Relaxed structures from a DFT study of these cases:
- W on Ga's site with added H near the interface of amorphous SiO2 on amorphous InGaZnO4 (model 2)
- W on Ga's site near the interface of amorphous SiO2 on amorphous InGaZnO4 (model 2)

They can include metastable forms and reference structures, such as a clean host or a free molecule. Learned potentials proposed many of the starting structures, and made any amorphous part.

A periodic cell (Ga19In20O150Si35WZn20, charge +3), relaxed in HSE06:
245
Lattice="11 0 0 0 11 0 0 0 26.7144" pbc="T T T"
O 1.327 6.931 0.078
O 3.605 9.144 0.101
In 10.965 9.143 0.082
Zn 8.938 1.157 0.187
O 6.92 1.349 0.171
Zn 10.672 3.43 0.569
O 7.2 3.844 0.574
O 6.684 6.828 0.709
Zn 5.816 0.02 0.915
O 6.801 9.398 0.887
O 9.703 10.596 0.989
Ga 2.551 10.563 1.083
Zn 2.81 7.685 1.16
O 9.933 7.926 1.44
Zn 0.03 6.326 1.636
Zn 2.333 2.634 1.68
O 9.477 2.4 1.765
O 3.932 6.323 1.783
O 1.555 9.142 1.792
O 4.201 0.048 1.851
O 0.937 4.15 1.942
O 9.115 5.401 2.028
O 1.585 0.897 2.084
In 8.531 9.263 2.22
Zn 10.491 0.786 2.439
In 5.746 6.699 2.584
In 7.944 3.484 2.664
O 3.369 3.385 3.08
O 1.239 6.74 3.175
In 2.832 5.361 3.28
O 7.478 7.745 3.354
O 6.595 2.115 3.463
Ga 4.515 10.286 3.535
O 6.83 5.166 3.622
Ga 1.595 8.525 3.602
O 8.92 10.839 3.551
Ga 8.561 6.163 3.652
In 0.178 3.607 3.791
O 3.498 8.759 3.777
O 6.316 10.249 3.805
Zn 4.762 2.447 3.995
Zn 1.886 0.696 4.074
O 0.235 1.645 4.284
Ga 7.357 0.71 4.407
O 9.289 4.059 4.378
O 3.773 0.665 4.532
O 4.454 6.294 4.456
O 0.905 9.939 4.598
Zn 6.884 8.763 5.096
Zn 10.086 0.131 5.156
O 1.578 4.633 5.178
O 9.435 6.747 5.181
Ga 5.826 5.249 5.324
Ga 3.75 7.757 5.511
O 4.671 3.723 5.644
O 8.61 1.367 5.654
O 1.817 7.764 5.652
O 6.656 6.885 6.015
O 4.992 9.09 6.038
Ga 2.867 3.682 6.216
In 0.345 6.319 6.173
O 8.259 9.637 6.193
O 6.122 0.992 6.272
In 9.146 3.229 6.411
O 7.253 4.438 6.363
Ga 1.133 9.467 6.467
In 4.255 0.145 6.57
Ga 8.267 6.09 6.62
O 2.604 1.866 6.655
O 0.05 10.968 6.885
Zn 6.228 2.815 6.997
O 4.034 6.707 7.103
O 9.824 5.178 7.212
Zn 7.806 0.389 7.289
O 2.678 9.949 7.374
Ga 0.96 1.406 7.497
Zn 5.67 7.755 7.492
O 10.902 8.359 7.498
O 10.889 2.869 7.561
Ga 9.097 8.85 7.584
O 2.7 4.193 7.98
O 7.978 2.311 8.077
O 8.294 7.238 8.161
O 1.124 6.2 8.303
Ga 2.994 6.014 8.398
O 5.232 3.401 8.59
Zn 0.176 4.463 8.647
Zn 3.269 2.407 8.728
O 4.402 0.66 8.77
O 8.421 10.046 8.851
O 5.46 8.693 9.107
O 1.605 1.391 9.25
In 3.618 9.686 9.231
Ga 0.663 7.87 9.27
O 6.95 5.28 9.386
Ga 8.468 2.793 9.749
Ga 8.735 6.223 9.711
O 2.646 7.775 9.67
O 4.216 5.685 9.898
W 5.601 4.395 10.036
O 9.396 4.448 10.101
O 0.489 9.618 10.099
O 10.286 7.149 10.244
Zn 9.766 10.591 10.169
In 7.082 9.025 10.282
O 9.712 1.567 10.372
Ga 0.493 1.982 10.554
In 4.963 1.151 10.748
O 6.821 2.854 10.722
O 3.975 3.004 10.718
O 0.97 3.788 10.804
O 7.818 7.136 11.102
Ga 3.628 7.122 11.238
O 6.395 10.819 11.155
O 3.602 10.517 11.255
Ga 2.644 3.927 11.613
O 8.717 9.674 11.644
In 1.559 10.13 11.778
Zn 10.452 4.668 11.868
O 5.689 4.799 11.924
O 5.19 7.89 12.031
O 0.924 1.118 12.114
O 2.89 5.676 12.224
In 9.648 7.906 12.244
O 2.571 8.238 12.384
Zn 6.89 3.403 12.74
O 10.706 6.261 12.846
In 6.679 6.479 12.772
In 7.487 10.964 12.827
In 4.168 9.426 13.167
O 2.64 3.345 13.341
Zn 1.385 6.942 13.258
O 0.222 9.108 13.286
O 6.102 1.818 13.375
O 8.076 4.745 13.463
O 10.321 3.478 13.583
O 8.125 7.617 13.827
O 8.955 0.738 13.89
In 0.918 2.137 13.888
O 2.385 10.46 13.881
O 5.673 10.511 14.12
In 3.498 5.002 14.228
O 5.288 6.161 14.405
Si 1.044 9.813 14.509
Si 9.164 4.13 14.551
Si 5.583 1.053 14.729
O 0.131 0.042 15.064
O 2.191 6.406 15.076
Si 9.497 0.004 15.203
O 4.113 1.507 15.192
O 8.849 9.543 15.334
O 8.277 3.059 15.384
Si 8.12 8.117 15.372
O 3.984 8.217 15.432
O 1.638 2.518 15.689
O 9.82 5.06 15.713
Si 5.263 7.201 15.675
O 1.36 8.791 15.703
O 6.542 8.141 15.772
O 6.586 1.217 15.979
Si 2.502 7.706 16.014
Si 3.146 2.406 16.134
O 3.885 3.956 16.131
O 9.155 0.83 16.524
Si 7.969 1.915 16.481
O 8.839 7.257 16.496
O 4.988 6.242 16.928
Si 9.388 5.856 17.071
Si 4.616 4.747 17.423
O 3.146 1.922 17.645
O 2.632 7.541 17.582
O 5.921 3.947 17.813
O 8.233 5.091 17.892
O 7.941 2.464 17.98
O 10.565 6.182 18.115
O 0.75 0.775 18.4
Si 7.383 3.873 18.511
O 3.615 4.809 18.649
Si 2.015 1.755 18.791
Si 2.617 7.912 19.168
O 9.88 9.773 19.242
O 1.408 3.169 19.264
O 3.021 9.446 19.42
Si 10.869 0.039 19.564
Si 10.875 6.543 19.678
O 1.166 7.502 19.703
O 2.911 1.067 19.945
O 3.681 7.028 19.976
O 7.342 3.868 20.107
Si 3.783 5.437 20.151
O 9.944 1.123 20.354
O 9.731 7.426 20.413
O 0.115 5.138 20.459
Si 2.585 10.587 20.494
Si 1.246 3.99 20.65
Si 9.319 8.982 20.588
O 0.99 10.485 20.604
O 5.226 5.189 20.747
O 2.626 4.755 21.027
O 7.735 9.017 20.96
Si 6.489 4.432 21.365
Si 9.406 0.574 21.789
O 0.969 2.891 21.8
O 9.849 9.968 21.822
O 7.79 0.501 21.904
O 3.24 10.465 21.932
O 7.366 5.482 22.184
Si 7.281 9.969 22.22
O 5.925 3.231 22.28
O 5.693 9.816 22.303
O 10.033 1.511 22.941
Si 4.445 10.567 22.969
Si 0.445 2.266 23.179
O 4.93 1.049 23.37
O 9.602 4.949 23.419
O 8.848 7.36 23.377
Si 8.248 5.854 23.473
Si 5.343 2.577 23.611
O 7.874 9.682 23.718
O 1.366 1.207 24.019
O 3.969 3.282 24.177
O 0.454 3.461 24.261
O 3.901 9.85 24.303
O 0.913 5.989 24.385
Si 8.893 8.615 24.389
Si 10.748 4.871 24.519
O 6.456 2.763 24.79
O 7.469 5.59 24.835
O 3.154 7.335 24.934
O 10.325 9.124 24.867
Si 4.025 8.646 25.337
O 5.593 8.258 25.429
Si 2.055 6.281 25.483
Si 1.172 1.242 25.632
Si 3.468 3.438 25.692
O 8.193 8.102 25.805
O 2.799 4.882 25.921
O 10.173 4.892 26.07
O 10.749 1.783 26.178
O 2.352 2.32 26.251
O 1.5 10.782 26.259
Si 6.325 2.806 26.402
Si 6.753 8.178 26.518
O 4.724 3.081 26.694
In 8.245 5.6 26.707

A periodic cell (Ga19In20O150Si35WZn20, charge +2, net moment 1 μB), relaxed in HSE06:
245
Lattice="11 0 0 0 11 0 0 0 26.7144" pbc="T T T"
In 8.244 5.603 0.005
O 1.325 6.933 0.065
O 3.586 9.132 0.097
In 10.965 9.134 0.081
Zn 8.929 1.14 0.184
O 6.911 1.341 0.152
Zn 10.655 3.418 0.568
O 7.189 3.841 0.56
O 6.677 6.833 0.701
Zn 5.824 0.029 0.948
O 6.803 9.402 0.883
O 9.703 10.584 0.985
Ga 2.542 10.56 1.083
Zn 2.795 7.679 1.178
O 9.915 7.903 1.408
Zn 0.022 6.311 1.636
O 9.449 2.384 1.74
Zn 2.31 2.637 1.688
O 4.192 0.04 1.846
O 3.932 6.318 1.775
O 1.537 9.142 1.786
O 0.912 4.142 1.931
O 9.102 5.39 2.019
O 1.576 0.895 2.072
In 8.533 9.249 2.226
Zn 10.474 0.788 2.445
In 5.742 6.705 2.586
In 7.93 3.471 2.66
O 3.377 3.391 3.055
O 1.244 6.742 3.147
In 2.838 5.363 3.288
O 6.58 2.097 3.439
O 7.482 7.732 3.352
Ga 4.505 10.28 3.536
O 8.908 10.835 3.545
O 6.816 5.156 3.614
Ga 1.583 8.524 3.608
Ga 8.556 6.133 3.664
In 0.179 3.625 3.809
O 3.488 8.754 3.757
O 6.309 10.242 3.786
Zn 4.752 2.445 3.99
Zn 1.873 0.699 4.073
O 0.217 1.649 4.26
Ga 7.338 0.706 4.415
O 9.271 4.071 4.362
O 3.762 0.666 4.521
O 4.451 6.299 4.454
O 0.888 9.946 4.588
Zn 6.88 8.759 5.091
Zn 10.073 0.13 5.154
O 1.586 4.64 5.17
O 9.423 6.746 5.185
Ga 5.818 5.248 5.323
Ga 3.74 7.761 5.508
O 8.606 1.376 5.643
O 4.669 3.717 5.636
O 1.808 7.773 5.628
O 6.645 6.886 6.015
O 4.985 9.095 6.02
O 6.123 0.991 6.244
Ga 2.865 3.682 6.219
In 0.335 6.321 6.182
O 8.256 9.642 6.184
In 9.137 3.235 6.411
O 7.243 4.439 6.359
Ga 1.121 9.471 6.462
In 4.246 0.152 6.565
O 2.592 1.866 6.644
Ga 8.253 6.096 6.628
O 0.039 10.973 6.882
Zn 6.222 2.812 6.991
O 4.021 6.715 7.099
O 9.798 5.177 7.225
Zn 7.804 0.393 7.288
O 2.67 9.947 7.362
Ga 0.953 1.41 7.497
Zn 5.658 7.763 7.49
O 10.895 8.357 7.492
O 10.889 2.878 7.55
Ga 9.09 8.856 7.581
O 2.716 4.194 7.982
O 7.973 2.309 8.076
O 8.283 7.249 8.168
O 1.113 6.191 8.296
Ga 2.988 6.018 8.402
O 5.247 3.407 8.592
O 4.399 0.67 8.749
Zn 3.262 2.413 8.736
Zn 0.147 4.467 8.658
O 8.414 10.057 8.845
O 5.454 8.703 9.102
O 1.598 1.395 9.25
In 3.604 9.688 9.223
Ga 0.661 7.866 9.267
O 6.955 5.285 9.396
Ga 8.468 2.792 9.75
Ga 8.735 6.224 9.713
O 2.64 7.757 9.666
O 4.228 5.692 9.897
W 5.602 4.4 10.04
O 9.4 4.447 10.104
O 0.488 9.613 10.093
O 10.292 7.139 10.249
Zn 9.768 10.591 10.16
In 7.08 9.025 10.282
O 9.709 1.566 10.376
Ga 0.491 1.983 10.561
In 4.974 1.155 10.722
O 6.827 2.857 10.729
O 3.975 3.019 10.713
O 0.966 3.787 10.822
O 7.828 7.137 11.113
Ga 3.632 7.129 11.235
O 3.596 10.532 11.246
O 6.382 10.803 11.181
Ga 2.646 3.934 11.616
O 8.732 9.679 11.646
In 1.555 10.131 11.775
Zn 10.457 4.676 11.873
O 5.693 4.803 11.935
O 5.197 7.891 12.029
O 0.919 1.116 12.122
O 2.893 5.685 12.227
In 9.656 7.909 12.243
O 2.582 8.25 12.384
Zn 6.896 3.409 12.737
In 6.684 6.488 12.778
In 7.505 10.969 12.831
O 10.71 6.265 12.861
In 4.191 9.465 13.124
O 2.653 3.352 13.348
Zn 1.392 6.955 13.254
O 0.237 9.106 13.309
O 6.148 1.823 13.415
O 8.077 4.745 13.491
O 10.325 3.475 13.597
O 8.133 7.626 13.842
O 8.969 0.726 13.918
In 0.933 2.144 13.889
O 2.402 10.47 13.89
O 5.689 10.511 14.144
In 3.517 5.018 14.218
O 5.304 6.175 14.424
Si 1.067 9.819 14.521
Si 9.169 4.123 14.564
Si 5.609 1.05 14.75
O 0.152 0.042 15.088
O 2.203 6.412 15.079
O 4.138 1.516 15.206
Si 9.52 10.995 15.226
O 8.292 3.053 15.411
Si 8.133 8.117 15.387
O 8.884 9.531 15.377
O 4 8.219 15.48
O 1.653 2.519 15.697
O 9.833 5.047 15.73
Si 5.28 7.21 15.697
O 1.383 8.804 15.724
O 6.559 8.15 15.802
O 6.599 1.204 16.016
Si 2.514 7.705 16.024
Si 3.163 2.414 16.134
O 3.9 3.965 16.138
O 9.174 0.823 16.549
Si 7.985 1.904 16.5
O 8.841 7.243 16.511
O 5.024 6.242 16.952
Si 9.396 5.846 17.08
Si 4.632 4.748 17.428
O 3.161 1.929 17.649
O 2.621 7.512 17.595
O 5.927 3.935 17.834
O 8.245 5.083 17.91
O 7.955 2.456 18.002
O 10.573 6.175 18.126
O 0.759 0.774 18.396
Si 7.392 3.864 18.522
O 3.624 4.812 18.652
Si 2.025 1.756 18.785
Si 2.613 7.904 19.171
O 9.887 9.768 19.236
O 1.413 3.168 19.261
O 3.016 9.442 19.411
Si 10.873 0.038 19.555
Si 10.878 6.539 19.687
O 1.164 7.504 19.722
O 2.915 1.063 19.943
O 3.676 7.028 19.991
O 7.352 3.864 20.121
Si 3.789 5.437 20.152
O 9.943 1.121 20.34
O 9.729 7.423 20.416
O 0.123 5.135 20.469
Si 2.585 10.583 20.488
Si 1.253 3.985 20.65
Si 9.321 8.98 20.583
O 0.99 10.487 20.601
O 5.234 5.196 20.743
O 7.735 9.019 20.949
O 2.635 4.746 21.029
Si 6.489 4.431 21.369
Si 9.403 0.575 21.776
O 0.975 2.879 21.792
O 9.848 9.971 21.813
O 7.786 0.502 21.886
O 3.241 10.449 21.924
O 7.36 5.481 22.193
Si 7.281 9.971 22.211
O 5.912 3.229 22.272
O 5.693 9.814 22.296
O 10.026 1.515 22.926
Si 4.442 10.56 22.966
Si 0.443 2.261 23.173
O 4.923 1.046 23.354
O 9.605 4.957 23.41
O 8.84 7.366 23.369
Si 8.249 5.858 23.477
Si 5.332 2.574 23.605
O 7.878 9.692 23.705
O 1.358 1.199 24.009
O 3.958 3.276 24.167
O 0.452 3.462 24.246
O 3.898 9.847 24.299
O 0.913 5.986 24.376
Si 8.89 8.62 24.386
Si 10.747 4.87 24.515
O 6.449 2.761 24.777
O 7.478 5.591 24.841
O 3.154 7.331 24.916
O 10.324 9.122 24.86
Si 4.017 8.642 25.338
O 5.587 8.263 25.426
Si 2.055 6.282 25.476
Si 1.165 1.236 25.626
Si 3.458 3.433 25.685
O 8.182 8.114 25.792
O 2.799 4.882 25.908
O 10.169 4.885 26.06
O 10.738 1.776 26.157
O 2.34 2.319 26.235
O 1.499 10.778 26.248
Si 6.32 2.801 26.392
Si 6.747 8.184 26.517
O 4.718 3.072 26.678

A periodic cell (Ga19HIn20O150Si35WZn20, charge +4), relaxed in r2SCAN:
246
Lattice="11 0 0 0 11 0 0 0 26.7144" pbc="T T T"
O 4.74 3.097 0
O 1.306 6.949 0.087
O 3.62 9.136 0.143
In 10.982 9.108 0.07
Zn 8.963 1.162 0.196
O 6.957 1.372 0.211
Zn 10.7 3.441 0.551
O 7.23 3.867 0.572
O 6.654 6.834 0.71
Zn 5.824 0.052 0.928
O 6.785 9.415 0.879
O 9.712 10.585 0.978
Ga 2.557 10.555 1.092
Zn 2.807 7.677 1.174
O 9.912 7.891 1.419
Zn 0.026 6.31 1.639
Zn 2.36 2.607 1.666
O 9.561 2.42 1.831
O 3.892 6.279 1.773
O 1.544 9.136 1.801
O 4.2 0.088 1.853
O 0.982 4.177 1.927
O 9.126 5.386 2.036
O 1.57 0.888 2.108
In 8.522 9.252 2.195
Zn 10.52 0.736 2.428
In 7.935 3.485 2.638
In 5.713 6.683 2.579
O 3.361 3.336 3.104
O 1.184 6.732 3.217
In 2.776 5.319 3.264
O 7.47 7.734 3.343
O 6.6 2.099 3.453
Ga 4.519 10.274 3.516
O 8.945 10.828 3.542
O 6.818 5.153 3.625
Ga 8.559 6.157 3.65
Ga 1.582 8.519 3.602
In 0.117 3.552 3.711
O 3.504 8.738 3.753
O 6.326 10.242 3.786
Zn 4.776 2.422 3.987
Zn 1.899 0.715 4.095
Ga 7.385 0.694 4.375
O 0.249 1.637 4.366
O 9.267 4.07 4.391
O 3.782 0.65 4.53
O 4.433 6.259 4.46
O 0.903 9.938 4.607
Zn 6.905 8.745 5.047
Zn 10.098 0.111 5.154
O 1.567 4.599 5.168
O 9.428 6.766 5.179
Ga 5.82 5.231 5.323
Ga 3.745 7.731 5.492
O 8.606 1.341 5.655
O 4.682 3.683 5.668
O 1.83 7.752 5.654
O 6.665 6.886 6
O 4.989 9.084 6.011
In 0.354 6.282 6.111
Ga 2.859 3.654 6.19
O 8.242 9.618 6.177
O 6.111 0.98 6.308
In 9.147 3.215 6.397
O 7.235 4.436 6.395
Ga 1.124 9.44 6.464
In 4.244 0.123 6.561
Ga 8.274 6.084 6.611
O 2.589 1.833 6.657
O 0.018 10.928 6.915
Zn 6.21 2.808 7
O 4.062 6.707 7.12
O 9.829 5.164 7.2
Zn 7.794 0.374 7.281
Zn 5.686 7.821 7.421
O 2.67 9.919 7.372
Ga 0.936 1.374 7.502
O 10.901 8.316 7.488
O 10.857 2.831 7.629
Ga 9.11 8.842 7.555
O 2.75 4.15 7.98
O 7.964 2.3 8.075
O 8.293 7.231 8.174
O 1.145 6.167 8.294
Ga 3.018 5.977 8.395
Zn 0.183 4.462 8.634
Zn 3.279 2.338 8.658
O 5.268 3.303 8.678
O 4.373 0.607 8.812
O 8.442 10.054 8.82
O 5.475 8.585 9.131
H 6.376 6.284 9.162
In 3.607 9.611 9.216
O 1.628 1.358 9.252
Ga 0.674 7.84 9.251
O 6.805 5.446 9.395
Ga 8.551 2.802 9.698
Ga 8.78 6.24 9.722
O 2.652 7.723 9.685
O 4.239 5.631 9.937
O 9.42 4.475 10.059
O 0.515 9.607 10.056
Zn 9.8 10.582 10.129
W 5.506 4.235 10.193
O 10.323 7.144 10.277
In 7.109 9.073 10.258
O 9.723 1.552 10.381
Ga 0.509 1.957 10.546
In 4.794 1.028 10.847
O 3.971 2.983 10.782
O 6.988 3.119 10.75
O 0.947 3.778 10.788
O 6.474 10.953 11.048
O 7.823 7.139 11.102
Ga 3.599 7.103 11.268
O 3.59 10.383 11.294
Ga 2.575 3.909 11.649
O 8.725 9.689 11.614
In 1.529 10.081 11.793
Zn 10.433 4.669 11.858
O 0.967 1.106 12.105
O 5.572 4.739 12.066
O 5.161 7.866 12.059
O 2.846 5.651 12.232
In 9.637 7.909 12.27
O 2.517 8.183 12.431
In 6.671 6.482 12.777
In 7.491 10.982 12.797
Zn 6.917 3.425 12.876
O 10.664 6.234 12.892
O 6.038 1.834 13.313
Zn 1.363 6.855 13.296
O 0.161 9.136 13.285
In 4.119 9.324 13.303
O 2.637 3.299 13.355
O 8.108 4.818 13.415
O 10.322 3.493 13.575
O 8.98 0.789 13.831
O 8.089 7.673 13.824
In 0.887 2.099 13.906
O 2.359 10.434 13.91
O 5.662 10.522 14.08
In 3.55 4.963 14.219
O 5.309 6.166 14.432
Si 9.178 4.187 14.534
Si 1.004 9.794 14.525
Si 5.548 1.064 14.697
O 0.116 0.043 15.078
O 2.206 6.354 15.089
Si 9.474 0.059 15.175
O 4.076 1.491 15.18
O 8.206 3.128 15.303
O 8.765 9.627 15.319
O 3.959 8.213 15.429
Si 8.095 8.169 15.376
O 1.603 2.52 15.705
O 9.815 5.086 15.723
Si 5.255 7.201 15.706
O 1.305 8.729 15.684
O 6.521 8.158 15.808
O 6.574 1.263 15.924
Si 2.469 7.67 16.026
Si 3.116 2.393 16.143
O 3.875 3.938 16.134
Si 7.945 1.991 16.435
O 9.154 0.931 16.469
O 8.88 7.323 16.466
O 4.946 6.245 16.949
Si 9.367 5.905 17.072
Si 4.573 4.743 17.441
O 2.609 7.547 17.594
O 3.121 1.903 17.652
O 5.879 3.95 17.844
O 8.155 5.177 17.849
O 7.947 2.544 17.93
O 10.534 6.191 18.135
O 0.714 0.765 18.413
Si 7.362 3.929 18.502
O 3.553 4.807 18.65
Si 1.983 1.748 18.803
Si 2.592 7.913 19.19
O 1.377 3.17 19.261
O 9.844 9.765 19.27
O 2.996 9.449 19.441
Si 10.835 0.035 19.588
Si 10.847 6.543 19.706
O 1.139 7.504 19.724
O 2.878 1.071 19.966
O 3.66 7.021 19.987
O 7.363 3.901 20.1
Si 3.754 5.427 20.159
O 9.912 1.12 20.384
O 9.698 7.417 20.445
O 0.087 5.131 20.477
Si 2.554 10.59 20.521
Si 9.287 8.975 20.625
O 0.958 10.481 20.629
Si 1.22 3.98 20.657
O 5.21 5.166 20.721
O 2.603 4.744 21.044
O 7.7 9.011 20.999
Si 6.487 4.443 21.36
Si 9.379 0.57 21.825
O 0.948 2.869 21.799
O 7.76 0.501 21.946
O 9.822 9.961 21.86
O 3.203 10.468 21.963
O 7.351 5.506 22.181
O 5.938 3.238 22.284
O 5.654 9.811 22.343
Si 7.243 9.968 22.257
O 10.018 1.503 22.979
Si 4.41 10.583 22.998
Si 0.438 2.256 23.19
O 4.907 1.068 23.377
O 9.598 4.941 23.415
O 8.852 7.36 23.387
Si 8.243 5.854 23.472
Si 5.347 2.59 23.616
O 7.837 9.675 23.757
O 1.373 1.2 24.028
O 3.982 3.313 24.194
O 0.466 3.462 24.269
O 0.911 6.001 24.383
Si 8.884 8.617 24.399
O 3.866 9.891 24.352
Si 10.752 4.872 24.511
O 6.467 2.753 24.798
O 7.464 5.58 24.838
O 10.318 9.142 24.862
O 3.145 7.349 24.956
O 5.588 8.274 25.412
Si 4.017 8.662 25.356
Si 2.046 6.288 25.491
Si 1.184 1.232 25.64
Si 3.476 3.451 25.71
O 8.193 8.083 25.824
O 2.779 4.886 25.947
O 10.188 4.899 26.074
O 10.759 1.781 26.196
O 2.367 2.311 26.269
O 1.507 10.77 26.27
Si 6.345 2.822 26.409
Si 6.736 8.187 26.515
In 8.269 5.653 26.705

A periodic cell (Ga19HIn20O150Si35WZn20, charge +4), relaxed in r2SCAN:
246
Lattice="11 0 0 0 11 0 0 0 26.7144" pbc="T T T"
O 4.747 3.101 0.003
In 8.28 5.664 0.007
O 1.314 6.959 0.094
O 3.624 9.142 0.145
In 10.986 9.111 0.076
Zn 8.972 1.162 0.206
O 6.968 1.381 0.201
Zn 10.699 3.447 0.558
O 7.235 3.876 0.578
O 6.667 6.846 0.725
Zn 5.84 0.064 0.923
O 6.795 9.422 0.9
O 9.72 10.585 0.989
Ga 2.564 10.562 1.092
Zn 2.817 7.679 1.179
O 9.919 7.89 1.421
Zn 2.353 2.623 1.672
Zn 0.037 6.315 1.658
O 4.214 0.096 1.847
O 9.564 2.427 1.839
O 3.906 6.294 1.796
O 1.569 9.139 1.82
O 0.975 4.191 1.931
O 1.583 0.894 2.106
O 9.127 5.393 2.055
In 8.533 9.245 2.221
Zn 10.53 0.743 2.432
In 7.935 3.489 2.643
In 5.73 6.697 2.6
O 3.355 3.345 3.112
O 1.199 6.743 3.235
In 2.79 5.333 3.291
O 6.601 2.09 3.438
O 7.486 7.727 3.38
Ga 4.532 10.291 3.508
O 8.948 10.84 3.542
O 6.816 5.15 3.64
Ga 1.62 8.523 3.622
In 0.12 3.562 3.72
Ga 8.567 6.136 3.69
O 3.537 8.756 3.804
O 6.327 10.227 3.819
Zn 4.782 2.429 3.98
Zn 1.918 0.721 4.096
Ga 7.384 0.695 4.385
O 0.261 1.639 4.35
O 9.278 4.11 4.407
O 3.8 0.657 4.534
O 4.441 6.277 4.481
O 0.933 9.944 4.617
Zn 10.107 0.124 5.148
Zn 6.869 8.736 5.101
O 1.558 4.6 5.177
O 9.425 6.768 5.23
Ga 5.813 5.236 5.338
Ga 3.779 7.743 5.541
O 8.629 1.381 5.633
O 4.67 3.685 5.654
O 1.857 7.752 5.68
O 6.642 6.891 6.048
In 0.35 6.288 6.141
O 5.019 9.063 6.14
O 8.266 9.648 6.13
Ga 2.847 3.613 6.179
O 6.133 0.985 6.275
In 9.14 3.251 6.418
O 7.235 4.445 6.392
Ga 1.159 9.45 6.469
In 4.267 0.123 6.573
O 2.599 1.799 6.648
Ga 8.245 6.109 6.656
O 0.021 10.922 6.912
Zn 6.206 2.81 6.979
O 4.07 6.672 7.143
Zn 7.831 0.422 7.244
O 9.785 5.205 7.304
O 2.681 9.94 7.408
Ga 0.943 1.376 7.486
O 10.922 8.311 7.472
Ga 9.153 8.871 7.482
O 10.882 2.853 7.575
Zn 5.681 7.724 7.579
O 2.67 4.104 7.961
O 7.959 2.321 8.069
O 8.254 7.331 8.201
O 1.145 6.165 8.301
Ga 2.995 5.905 8.353
O 5.208 3.385 8.576
Zn 0.211 4.435 8.646
Zn 3.282 2.337 8.732
O 8.539 10.14 8.74
O 4.441 0.621 8.821
O 1.597 1.344 9.247
Ga 0.662 7.839 9.24
O 5.469 8.563 9.299
In 3.62 9.679 9.264
O 6.908 5.293 9.398
Ga 8.445 2.791 9.741
Ga 8.728 6.201 9.689
O 2.603 7.793 9.703
O 4.122 5.622 9.92
W 5.559 4.371 10.038
O 9.349 4.437 10.143
In 7.312 9.084 10.089
O 0.519 9.597 10.058
Zn 9.879 10.643 10.087
O 10.295 7.112 10.231
O 9.696 1.576 10.368
Ga 0.481 1.985 10.528
O 6.787 2.807 10.716
O 3.953 2.954 10.71
In 5.007 1.125 10.827
O 0.948 3.79 10.768
H 5.354 8.1 10.985
O 7.81 7.155 11.084
O 6.39 10.683 11.144
Ga 3.39 7.021 11.238
O 3.603 10.476 11.324
Ga 2.613 3.851 11.612
O 8.824 9.701 11.552
In 1.53 10.12 11.776
Zn 10.431 4.648 11.862
O 5.656 4.75 11.946
O 5.084 7.765 11.881
O 0.903 1.111 12.088
In 9.658 7.899 12.209
O 2.768 5.607 12.255
O 2.539 8.188 12.487
Zn 6.892 3.341 12.733
In 6.75 6.378 12.752
In 7.518 10.879 12.791
O 10.656 6.232 12.877
O 6.029 1.762 13.294
O 2.656 3.265 13.338
O 0.172 9.113 13.276
In 4.074 9.438 13.258
O 8.076 4.715 13.422
Zn 1.315 6.893 13.373
O 10.325 3.462 13.577
O 8.088 7.653 13.781
O 8.922 0.768 13.863
In 0.906 2.082 13.896
O 2.313 10.489 13.904
O 5.662 10.461 14.114
In 3.491 4.952 14.226
O 5.244 6.233 14.299
Si 9.172 4.125 14.541
Si 0.98 9.803 14.518
Si 5.552 1.022 14.693
O 0.083 0.041 15.074
O 2.191 6.364 15.119
Si 9.446 0.031 15.191
O 4.077 1.451 15.174
Si 8.089 8.129 15.344
O 8.781 9.574 15.292
O 8.241 3.079 15.359
O 3.943 8.243 15.392
Si 5.23 7.215 15.62
O 1.616 2.508 15.698
O 9.819 5.066 15.696
O 1.303 8.746 15.68
O 6.513 8.142 15.753
O 6.56 1.236 15.929
Si 2.476 7.699 16.028
Si 3.129 2.368 16.133
O 3.891 3.914 16.111
O 8.841 7.271 16.445
O 9.117 0.855 16.513
Si 7.93 1.941 16.469
O 4.937 6.223 16.839
Si 9.379 5.873 17.056
Si 4.585 4.744 17.407
O 3.136 1.9 17.648
O 2.645 7.589 17.591
O 5.895 3.976 17.834
O 8.207 5.115 17.858
O 7.904 2.486 17.966
O 10.548 6.208 18.106
O 0.729 0.768 18.408
Si 7.368 3.901 18.514
O 3.568 4.839 18.617
Si 1.995 1.753 18.799
O 1.387 3.176 19.248
Si 2.61 7.935 19.192
O 9.857 9.772 19.265
O 3.014 9.467 19.454
Si 10.847 0.042 19.584
Si 10.858 6.554 19.682
O 1.151 7.516 19.701
O 2.888 1.087 19.97
O 3.674 7.035 19.982
O 7.364 3.892 20.11
Si 3.768 5.439 20.137
O 9.924 1.129 20.376
O 9.71 7.424 20.428
O 0.1 5.142 20.451
Si 2.566 10.607 20.53
Si 1.23 3.989 20.643
Si 9.297 8.981 20.619
O 0.97 10.493 20.629
O 5.222 5.172 20.701
O 2.616 4.751 21.017
O 7.712 9.017 20.997
Si 6.486 4.446 21.363
Si 9.39 0.578 21.818
O 0.957 2.888 21.796
O 7.771 0.509 21.938
O 9.834 9.969 21.853
O 3.212 10.491 21.973
O 7.347 5.505 22.193
O 5.923 3.246 22.283
O 5.664 9.823 22.34
Si 7.254 9.977 22.254
O 10.03 1.513 22.97
Si 4.423 10.591 23.006
Si 0.448 2.269 23.187
O 4.921 1.073 23.395
O 9.602 4.955 23.419
O 8.846 7.371 23.388
Si 8.244 5.862 23.482
Si 5.348 2.6 23.623
O 7.849 9.689 23.755
O 1.379 1.212 24.029
O 3.98 3.317 24.2
O 0.469 3.472 24.268
O 0.917 6.008 24.39
Si 8.889 8.626 24.403
O 3.877 9.889 24.351
Si 10.755 4.882 24.516
O 6.472 2.776 24.798
O 7.473 5.593 24.853
O 10.326 9.143 24.864
O 3.156 7.35 24.962
O 5.598 8.283 25.426
Si 4.026 8.665 25.362
Si 2.052 6.294 25.499
Si 1.187 1.238 25.642
Si 3.48 3.456 25.718
O 8.199 8.101 25.83
O 2.784 4.891 25.957
O 10.192 4.905 26.079
O 10.762 1.788 26.2
O 2.369 2.317 26.274
O 1.51 10.775 26.272
Si 6.353 2.835 26.409
Si 6.745 8.197 26.53
